Relaxed crystal structures

Ge2Te3 (C2), relaxed in r2SCAN+D4:
{"group": "C2", "cell": {"a": 7.728, "b": 12.183, "c": 7.56, "beta": 74.97}, "sites": [["Ge", "4c", -0.0511, 0.6667, 0.1655], ["Ge", "4c", 0.1628, 0.3483, 0.9445], ["Te", "4c", 0.234, 0.0068, 0.2923], ["Te", "4c", 0.7461, 0.1761, 0.2628], ["Te", "4c", 0.7685, 0.8472, 0.2451]]}

Y2Te5 (Cmcm), relaxed in r2SCAN+D4:
{"group": "Cmcm", "cell": {"a": 4.365, "b": 43.724, "c": 4.357}, "sites": [["Y", "4c", 0, 0.0994, 0.25], ["Y", "4c", 0, 0.3072, 0.25], ["Te", "4c", 0, 0.1733, 0.25], ["Te", "4c", 0, 0.3787, 0.25], ["Te", "4c", 0, 0.5434, 0.25], ["Te", "4c", 0, 0.7502, 0.25], ["Te", "4c", 0, 0.9566, 0.25]]}

Ge2S3 (C2), relaxed in r2SCAN+D4:
{"group": "C2", "cell": {"a": 7.161, "b": 10.5, "c": 6.868, "beta": 76.35}, "sites": [["Ge", "4c", -0.0616, 0.6667, 0.1756], ["Ge", "4c", 0.1736, 0.347, 0.9318], ["S", "4c", 0.2458, 0.0061, 0.2947], ["S", "4c", 0.713, 0.1856, 0.277], ["S", "4c", 0.78, 0.8516, 0.2158]]}
